Relaxed point defects in SiC (P63mc)

Each is one defect in a periodic cell, named by the atoms that it adds and removes. Nearby atoms may have rearranged, and its site needn't be the most stable one. Unless it was free, the lattice is the bulk crystal's, which may come from another functional.

Ti in place of one Si atom (C54Si53Ti, charge -3, atomic moments summing to 0.4 μB), relaxed in r2SCAN:
108
Lattice="9.2355 0 0 4.6177 7.9982 0 0 0 15.1058" pbc="T T T"
Si 4.612 2.652 0.006
Si 7.702 2.672 0.006
Si 6.163 5.324 0.015
Si 12.301 5.317 0.013
Si 7.683 7.973 -0.001
Si 10.764 7.978 0.006
C 3.071 1.769 0.624
C 6.156 1.771 0.621
C 4.614 4.434 0.623
C 7.69 4.439 0.627
C 10.77 4.436 0.628
C 9.228 7.103 0.631
C 9.231 1.91 0.682
C 6.247 7.04 0.682
C 12.21 7.034 0.679
Si 3.083 1.79 2.517
Si 6.161 1.786 2.511
Si 9.233 1.793 2.522
Si 4.62 4.454 2.51
Si 7.695 4.459 2.513
Si 10.78 4.463 2.522
Si 6.153 7.108 2.515
Si 9.242 7.12 2.529
Si 12.314 7.107 2.517
C 1.547 0.904 3.148
C 4.622 0.906 3.141
C 7.698 0.901 3.148
C 3.08 3.571 3.14
C 6.165 3.571 3.141
C 9.24 3.582 3.165
C 4.621 6.226 3.154
C 7.71 6.24 3.166
C 10.77 6.238 3.165
Si 1.554 0.91 5.027
Si 4.624 0.905 5.022
Si 7.701 0.907 5.025
Si 3.082 3.572 5.022
Si 6.166 3.573 5.023
Si 9.247 3.581 5.036
Si 4.625 6.233 5.026
Si 7.715 6.24 5.036
Si 10.773 6.236 5.033
C 0.012 0.02 5.654
C 3.09 0.022 5.662
C 6.168 0.022 5.661
C 4.63 2.688 5.657
C 7.707 2.687 5.657
C 10.786 2.687 5.661
C 6.17 5.352 5.658
C 9.245 5.351 5.673
C 12.324 5.352 5.661
Si 9.244 0.017 7.548
Si 7.705 2.684 7.55
Si 3.081 0.013 7.556
Si 6.163 0.015 7.555
Si 4.624 2.682 7.554
Si 10.776 2.68 7.555
Si 6.167 5.349 7.55
Si 9.238 5.345 7.556
Si 12.319 5.346 7.555
C 1.542 0.901 8.176
C 4.621 0.9 8.179
C 7.7 0.903 8.179
C 3.081 3.566 8.179
C 6.161 3.568 8.184
C 9.237 3.57 8.175
C 4.622 6.233 8.18
C 7.702 6.232 8.175
C 10.775 6.23 8.173
Si 1.542 0.887 10.063
Si 4.616 0.885 10.068
Si 7.692 0.883 10.071
Si 6.152 3.549 10.076
Si 3.077 3.551 10.07
Si 9.239 3.559 10.057
Si 4.613 6.216 10.073
Si 7.705 6.219 10.057
Si 10.767 6.214 10.058
C 3.075 1.768 10.693
C 6.153 1.767 10.692
C 9.232 1.782 10.668
C 4.613 4.432 10.693
C 7.694 4.436 10.688
C 10.771 4.436 10.69
C 6.166 7.093 10.669
C 9.233 7.101 10.692
C 12.296 7.092 10.668
Si 9.218 1.749 12.56
Si 3.064 1.75 12.583
Si 6.155 1.752 12.583
Si 4.611 4.423 12.585
Si 7.681 4.416 12.581
Si 10.766 4.418 12.581
Si 6.138 7.077 12.56
Si 9.225 7.085 12.583
Si 12.304 7.08 12.554
C 4.6 7.963 13.055
C 1.521 2.634 13.201
C 4.604 2.633 13.209
C 7.687 2.637 13.207
C 3.063 5.299 13.21
C 6.146 5.301 13.213
C 9.221 5.3 13.205
C 7.678 7.964 13.203
C 10.761 7.965 13.208
Ti 9.221 0.009 15.085
Si 10.754 2.662 15.103
Si 9.222 5.314 15.104
